Relaxed crystal structures

CaZnSi2O6 (C2/c), relaxed in PBE0:
{"group": "C2/c", "cell": {"a": 9.848, "b": 8.996, "c": 5.273, "beta": 106.35}, "sites": [["Ca", "4e", 0, 0.2029, 0.25], ["Zn", "4e", 0, 0.5953, 0.25], ["Si", "8f", 0.2137, 0.0921, 0.7686], ["O", "8f", 0.1166, 0.4111, 0.1438], ["O", "8f", 0.1391, 0.2474, 0.6784], ["O", "8f", 0.151, 0.0164, 0.0009]]}

Cd3SiO5 (P-43m), relaxed in r2SCAN:
{"group": "P-43m", "cell": {"a": 4.882}, "sites": [["Cd", "3d", 0.5, 0, 0], ["Si", "1b", 0.5, 0.5, 0.5], ["O", "1a", 0, 0, 0], ["O", "4e", 0.3082, 0.3082, 0.3082]]}
